Relaxed surfaces of AlZr4N3 (P63/mmc)

Miller indices refer to the conventional cell with roughly a = 3.2 Å, c = 25.1 Å. A slab's termination, or an adsorbate's site, needn't be the most stable one. Unless it was free, the lattice is the bulk crystal's, which may come from another functional.

A (10-10) slab with F added as an adsorbate (16 Al, 1 F, 48 N and 64 Zr atoms), relaxed in r2SCAN with the first 64 atoms held:
129
Lattice="6.4766 0 0 0 25.0467 0 0 0 30.8918" pbc="T T F"
Al 0 18.785 6.72
Al 3.238 18.785 6.72
Zr 1.619 16.407 7.378
Zr 4.857 16.407 7.378
Zr 1.619 21.163 7.378
Zr 4.857 21.163 7.378
N 0 15.085 8.128
N 3.238 15.085 8.128
N 0 22.485 8.128
N 3.238 22.485 8.128
Al 1.619 18.785 9.139
Al 4.857 18.785 9.139
Zr 1.619 13.936 9.189
Zr 4.857 13.936 9.189
Zr 1.619 23.634 9.189
Zr 4.857 23.634 9.189
N 0 12.538 10.033
N 3.238 12.538 10.033
Zr 0 16.503 10.041
Zr 3.238 16.503 10.041
Zr 0 21.067 10.041
Zr 3.238 21.067 10.041
N 0 25.032 10.033
N 3.238 25.032 10.033
Zr 1.619 1.234 11.022
Zr 4.857 1.234 11.022
Zr 1.619 11.289 11.022
Zr 4.857 11.289 11.022
N 1.619 15.176 10.96
N 4.857 15.176 10.96
N 1.619 22.394 10.96
N 4.857 22.394 10.96
N 0 2.622 11.761
N 3.238 2.622 11.761
N 0 9.902 11.761
N 3.238 9.902 11.761
Zr 0 13.941 11.95
Zr 3.238 13.941 11.95
Al 0 18.785 11.883
Al 3.238 18.785 11.883
Zr 0 23.629 11.95
Zr 3.238 23.629 11.95
Zr 1.619 3.866 12.722
Zr 4.857 3.866 12.722
Zr 1.619 8.658 12.722
Zr 4.857 8.658 12.722
N 1.619 0.013 12.76
N 4.857 0.013 12.76
N 1.619 12.511 12.76
N 4.857 12.511 12.76
Zr 1.619 16.479 12.834
Zr 4.857 16.479 12.834
Zr 1.619 21.091 12.834
Zr 4.857 21.091 12.834
Zr 0 1.357 13.75
Zr 3.238 1.357 13.75
Al 0 6.262 13.659
Al 3.238 6.262 13.659
Zr 0 11.166 13.75
Zr 3.238 11.166 13.75
N 0 15.234 13.824
N 3.238 15.234 13.824
N 0 22.336 13.824
N 3.238 22.336 13.824
N 1.619 2.717 14.559
N 4.857 2.716 14.565
N 1.619 9.807 14.561
N 4.857 9.812 14.569
Zr 1.619 13.881 14.64
Zr 4.857 13.883 14.639
Zr 1.619 23.689 14.639
Zr 4.857 23.687 14.637
Al 1.619 18.785 14.726
Al 4.857 18.786 14.727
Zr 0 3.952 15.576
Zr 3.238 3.952 15.576
Zr -0.001 8.57 15.572
Zr 3.239 8.57 15.572
N 3.241 12.534 15.629
N 6.474 12.534 15.629
N 0 25.038 15.629
N 3.238 25.038 15.629
Zr -0.001 16.388 15.667
Zr 3.239 16.388 15.667
Zr 0 21.183 15.67
Zr 3.239 21.183 15.67
Zr 1.619 1.423 16.436
Zr 4.857 1.42 16.441
Zr 1.619 11.108 16.432
Zr 4.857 11.102 16.441
Al 1.619 6.261 16.492
Al 4.857 6.258 16.47
N 1.619 15.153 16.627
N 4.857 15.15 16.625
N 1.619 22.418 16.626
N 4.857 22.419 16.628
N 3.25 2.657 17.444
N 6.465 2.657 17.444
N 3.249 9.875 17.435
N 6.466 9.875 17.435
Zr 0.001 13.758 17.362
Zr 3.237 13.758 17.362
Zr 0.002 23.809 17.36
Zr 3.237 23.809 17.36
N 4.857 0.019 18.346
Zr 1.619 8.573 18.339
N 1.619 12.511 18.346
N 1.619 0.005 18.368
Zr 1.619 3.953 18.36
Zr 4.857 4.016 18.404
Zr 4.857 8.491 18.399
N 4.857 12.517 18.355
Zr 3.244 1.402 19.186
Zr 6.471 1.402 19.186
Al 0.137 6.244 19.195
Al 3.102 6.244 19.195
Zr 3.246 11.123 19.199
Zr 6.469 11.123 19.199
N 4.857 2.519 20.169
N 1.619 9.993 20.246
N 1.619 2.599 20.257
N 4.857 9.988 20.27
Zr 0.023 8.666 21.001
Zr 3.215 8.666 21.001
Zr 3.27 3.811 21.127
Zr 6.445 3.811 21.127
Al 4.857 6.369 21.248
Al 1.619 6.241 21.683
F 4.857 3.565 22.609

A (10-10) slab with F added as an adsorbate (16 Al, 1 F, 48 N and 64 Zr atoms), relaxed in r2SCAN with the first 64 atoms held:
129
Lattice="6.4766 0 0 0 25.0467 0 0 0 30.8918" pbc="T T F"
Al 0 18.785 6.72
Al 3.238 18.785 6.72
Zr 1.619 16.407 7.378
Zr 4.857 16.407 7.378
Zr 1.619 21.163 7.378
Zr 4.857 21.163 7.378
N 0 15.085 8.128
N 3.238 15.085 8.128
N 0 22.485 8.128
N 3.238 22.485 8.128
Al 1.619 18.785 9.139
Al 4.857 18.785 9.139
Zr 1.619 13.936 9.189
Zr 4.857 13.936 9.189
Zr 1.619 23.634 9.189
Zr 4.857 23.634 9.189
N 0 12.538 10.033
N 3.238 12.538 10.033
Zr 0 16.503 10.041
Zr 3.238 16.503 10.041
Zr 0 21.067 10.041
Zr 3.238 21.067 10.041
N 0 25.032 10.033
N 3.238 25.032 10.033
Zr 1.619 1.234 11.022
Zr 4.857 1.234 11.022
Zr 1.619 11.289 11.022
Zr 4.857 11.289 11.022
N 1.619 15.176 10.96
N 4.857 15.176 10.96
N 1.619 22.394 10.96
N 4.857 22.394 10.96
N 0 2.622 11.761
N 3.238 2.622 11.761
N 0 9.902 11.761
N 3.238 9.902 11.761
Zr 0 13.941 11.95
Zr 3.238 13.941 11.95
Al 0 18.785 11.883
Al 3.238 18.785 11.883
Zr 0 23.629 11.95
Zr 3.238 23.629 11.95
Zr 1.619 3.866 12.722
Zr 4.857 3.866 12.722
Zr 1.619 8.658 12.722
Zr 4.857 8.658 12.722
N 1.619 0.013 12.76
N 4.857 0.013 12.76
N 1.619 12.511 12.76
N 4.857 12.511 12.76
Zr 1.619 16.479 12.834
Zr 4.857 16.479 12.834
Zr 1.619 21.091 12.834
Zr 4.857 21.091 12.834
Zr 0 1.357 13.75
Zr 3.238 1.357 13.75
Al 0 6.262 13.659
Al 3.238 6.262 13.659
Zr 0 11.166 13.75
Zr 3.238 11.166 13.75
N 0 15.234 13.824
N 3.238 15.234 13.824
N 0 22.336 13.824
N 3.238 22.336 13.824
N 1.619 2.713 14.564
N 4.857 2.714 14.559
N 1.619 9.813 14.566
N 4.857 9.81 14.563
Zr 1.619 13.881 14.641
Zr 4.857 13.881 14.64
Zr 1.619 23.687 14.64
Zr 4.857 23.688 14.641
Al 1.619 18.785 14.731
Al 4.857 18.785 14.731
Zr 0.002 3.955 15.568
Zr 3.237 3.955 15.568
Zr 0 8.567 15.568
Zr 3.238 8.567 15.568
N 0.001 12.532 15.63
N 3.237 12.532 15.63
N 0.001 25.037 15.628
N 3.237 25.037 15.628
Zr 0 16.384 15.671
Zr 3.238 16.384 15.671
Zr 0 21.185 15.672
Zr 3.238 21.185 15.672
Zr 1.619 1.419 16.437
Zr 4.857 1.418 16.433
Zr 1.619 11.102 16.439
Zr 4.857 11.104 16.438
Al 1.619 6.259 16.506
Al 4.857 6.262 16.483
N 1.619 15.149 16.628
N 4.857 15.15 16.629
N 1.619 22.421 16.631
N 4.857 22.42 16.629
N 0.004 2.651 17.433
N 3.234 2.651 17.433
N 3.239 9.874 17.435
N 6.475 9.874 17.435
Zr -0.001 13.757 17.363
Zr 3.239 13.757 17.363
Zr 3.239 23.811 17.362
Zr 6.476 23.811 17.362
Zr 4.857 3.978 18.334
N 1.619 0.019 18.352
N 4.857 0.015 18.365
Zr 1.619 3.987 18.393
Zr 1.619 8.539 18.372
Zr 4.857 8.541 18.356
N 1.619 12.509 18.357
N 4.857 12.508 18.356
Zr 0.002 1.406 19.194
Zr 3.236 1.406 19.194
Al 3.265 6.253 19.22
Al 6.449 6.253 19.22
Zr 0.003 11.118 19.203
Zr 3.235 11.118 19.203
N 4.857 2.571 20.24
N 1.619 2.529 20.27
N 1.619 9.99 20.271
N 4.857 9.984 20.254
Zr 3.265 3.867 21.005
Zr 6.45 3.867 21.005
Zr 3.25 8.649 21.007
Zr 6.465 8.649 21.007
Al 1.619 6.373 21.486
Al 4.857 6.274 21.64
F 1.619 4.66 22.427

A (10-10) slab with F added as an adsorbate (16 Al, 1 F, 48 N and 64 Zr atoms), relaxed in r2SCAN with the first 64 atoms held:
129
Lattice="6.4766 0 0 0 25.0467 0 0 0 30.8918" pbc="T T F"
Al 0 18.785 6.72
Al 3.238 18.785 6.72
Zr 1.619 16.407 7.378
Zr 4.857 16.407 7.378
Zr 1.619 21.163 7.378
Zr 4.857 21.163 7.378
N 0 15.085 8.128
N 3.238 15.085 8.128
N 0 22.485 8.128
N 3.238 22.485 8.128
Al 1.619 18.785 9.139
Al 4.857 18.785 9.139
Zr 1.619 13.936 9.189
Zr 4.857 13.936 9.189
Zr 1.619 23.634 9.189
Zr 4.857 23.634 9.189
N 0 12.538 10.033
N 3.238 12.538 10.033
Zr 0 16.503 10.041
Zr 3.238 16.503 10.041
Zr 0 21.067 10.041
Zr 3.238 21.067 10.041
N 0 25.032 10.033
N 3.238 25.032 10.033
Zr 1.619 1.234 11.022
Zr 4.857 1.234 11.022
Zr 1.619 11.289 11.022
Zr 4.857 11.289 11.022
N 1.619 15.176 10.96
N 4.857 15.176 10.96
N 1.619 22.394 10.96
N 4.857 22.394 10.96
N 0 2.622 11.761
N 3.238 2.622 11.761
N 0 9.902 11.761
N 3.238 9.902 11.761
Zr 0 13.941 11.95
Zr 3.238 13.941 11.95
Al 0 18.785 11.883
Al 3.238 18.785 11.883
Zr 0 23.629 11.95
Zr 3.238 23.629 11.95
Zr 1.619 3.866 12.722
Zr 4.857 3.866 12.722
Zr 1.619 8.658 12.722
Zr 4.857 8.658 12.722
N 1.619 0.013 12.76
N 4.857 0.013 12.76
N 1.619 12.511 12.76
N 4.857 12.511 12.76
Zr 1.619 16.479 12.834
Zr 4.857 16.479 12.834
Zr 1.619 21.091 12.834
Zr 4.857 21.091 12.834
Zr 0 1.357 13.75
Zr 3.238 1.357 13.75
Al 0 6.262 13.659
Al 3.238 6.262 13.659
Zr 0 11.166 13.75
Zr 3.238 11.166 13.75
N 0 15.234 13.824
N 3.238 15.234 13.824
N 0 22.336 13.824
N 3.238 22.336 13.824
N 1.619 2.703 14.579
N 4.858 2.703 14.579
N 1.62 9.812 14.57
N 4.857 9.812 14.57
Zr 1.619 13.882 14.642
Zr 4.857 13.882 14.642
Zr 1.618 23.69 14.64
Zr 4.859 23.69 14.64
Al 1.62 18.785 14.73
Al 4.857 18.785 14.73
Zr 0 3.961 15.543
Zr 3.238 3.949 15.569
Zr 0 8.564 15.561
Zr 3.238 8.564 15.562
N 0 12.535 15.635
N 3.238 12.534 15.634
N 0 25.034 15.638
N 3.238 25.035 15.643
Zr 0 16.387 15.67
Zr 3.238 16.388 15.67
Zr 0 21.18 15.667
Zr 3.238 21.18 15.665
Zr 1.62 11.101 16.442
Zr 4.857 11.101 16.442
Zr 1.602 1.43 16.47
Zr 4.874 1.43 16.47
Al 1.61 6.254 16.52
Al 4.867 6.254 16.52
N 1.619 15.145 16.63
N 4.857 15.145 16.63
N 1.619 22.427 16.623
N 4.858 22.427 16.623
N 3.238 2.643 17.437
N 0 9.866 17.428
N 3.238 9.866 17.427
Zr 0 13.755 17.37
Zr 3.238 13.755 17.37
Zr 0 23.812 17.377
Zr 3.238 23.82 17.371
N 0 2.622 17.459
N 1.634 0.022 18.32
N 4.842 0.022 18.32
Zr 1.605 3.964 18.345
Zr 4.872 3.964 18.345
Zr 1.62 8.538 18.355
Zr 4.857 8.538 18.355
N 1.619 12.506 18.356
N 4.857 12.506 18.356
Zr 3.238 1.411 19.215
Al 3.238 6.245 19.235
Al 0 6.251 19.238
Zr 0 11.108 19.201
Zr 3.238 11.106 19.202
Zr 0 1.225 19.43
N 1.628 2.579 20.254
N 4.848 2.579 20.254
N 1.619 9.961 20.264
N 4.858 9.961 20.264
F 0 25.009 20.934
Zr 0 3.876 21.004
Zr 3.238 3.878 21.015
Zr 0 8.645 21.011
Zr 3.238 8.64 21.007
Al 1.618 6.26 21.637
Al 4.858 6.26 21.637

A (10-10) slab (16 Al, 48 N and 64 Zr atoms), relaxed in r2SCAN with the first 64 atoms held:
128
Lattice="6.4766 0 0 0 25.0467 0 0 0 30.8918" pbc="T T F"
Al 0 18.785 6.72
Al 3.238 18.785 6.72
Zr 1.619 16.407 7.378
Zr 4.857 16.407 7.378
Zr 1.619 21.163 7.378
Zr 4.857 21.163 7.378
N 0 15.085 8.128
N 3.238 15.085 8.128
N 0 22.485 8.128
N 3.238 22.485 8.128
Al 1.619 18.785 9.139
Al 4.857 18.785 9.139
Zr 1.619 13.936 9.189
Zr 4.857 13.936 9.189
Zr 1.619 23.634 9.189
Zr 4.857 23.634 9.189
N 0 12.538 10.033
N 3.238 12.538 10.033
Zr 0 16.503 10.041
Zr 3.238 16.503 10.041
Zr 0 21.067 10.041
Zr 3.238 21.067 10.041
N 0 25.032 10.033
N 3.238 25.032 10.033
Zr 1.619 1.234 11.022
Zr 4.857 1.234 11.022
Zr 1.619 11.289 11.022
Zr 4.857 11.289 11.022
N 1.619 15.176 10.96
N 4.857 15.176 10.96
N 1.619 22.394 10.96
N 4.857 22.394 10.96
N 0 2.622 11.761
N 3.238 2.622 11.761
N 0 9.902 11.761
N 3.238 9.902 11.761
Zr 0 13.941 11.95
Zr 3.238 13.941 11.95
Al 0 18.785 11.883
Al 3.238 18.785 11.883
Zr 0 23.629 11.95
Zr 3.238 23.629 11.95
Zr 1.619 3.866 12.722
Zr 4.857 3.866 12.722
Zr 1.619 8.658 12.722
Zr 4.857 8.658 12.722
N 1.619 0.013 12.76
N 4.857 0.013 12.76
N 1.619 12.511 12.76
N 4.857 12.511 12.76
Zr 1.619 16.479 12.834
Zr 4.857 16.479 12.834
Zr 1.619 21.091 12.834
Zr 4.857 21.091 12.834
Zr 0 1.357 13.75
Zr 3.238 1.357 13.75
Al 0 6.262 13.659
Al 3.238 6.262 13.659
Zr 0 11.166 13.75
Zr 3.238 11.166 13.75
N 0 15.234 13.824
N 3.238 15.234 13.824
N 0 22.336 13.824
N 3.238 22.336 13.824
N 1.619 2.708 14.569
N 4.857 2.711 14.568
N 1.619 9.815 14.57
N 4.857 9.813 14.569
Zr 1.619 13.882 14.642
Zr 4.857 13.882 14.641
Zr 1.619 23.688 14.642
Zr 4.857 23.688 14.641
Al 1.619 18.786 14.732
Al 4.857 18.785 14.732
Zr 0 3.957 15.561
Zr 3.238 3.957 15.561
Zr 0 8.567 15.562
Zr 3.238 8.567 15.562
N 0 12.533 15.633
N 3.238 12.533 15.633
N 0 25.037 15.633
N 3.238 25.037 15.633
Zr 0 16.385 15.671
Zr 3.238 16.385 15.671
Zr 0 21.186 15.672
Zr 3.238 21.186 15.672
Zr 1.619 1.421 16.445
Zr 4.857 1.421 16.441
Zr 1.619 11.102 16.445
Zr 4.857 11.102 16.442
Al 1.619 6.262 16.51
Al 4.857 6.262 16.516
N 1.619 15.145 16.631
N 4.857 15.145 16.631
N 1.619 22.425 16.632
N 4.857 22.426 16.631
N 0 2.656 17.43
N 3.238 2.656 17.43
N 0 9.868 17.43
N 3.238 9.868 17.43
Zr 0 13.755 17.368
Zr 3.238 13.755 17.368
Zr -0.001 23.817 17.369
Zr 3.239 23.817 17.369
N 1.619 0.019 18.361
N 4.857 0.018 18.359
Zr 1.619 3.984 18.357
Zr 4.857 3.98 18.355
Zr 1.619 8.541 18.358
Zr 4.857 8.544 18.356
N 1.619 12.507 18.359
N 4.857 12.507 18.359
Zr 3.24 1.416 19.203
Zr 6.475 1.416 19.203
Zr 3.239 11.109 19.204
Zr 6.476 11.109 19.204
Al 3.243 6.263 19.26
Al 6.471 6.263 19.26
N 1.619 2.563 20.267
N 4.857 2.561 20.268
N 1.619 9.963 20.266
N 4.857 9.966 20.269
Zr 3.24 3.881 21.016
Zr 6.475 3.881 21.016
Zr 3.239 8.645 21.016
Zr 6.476 8.645 21.016
Al 1.619 6.264 21.661
Al 4.857 6.264 21.669
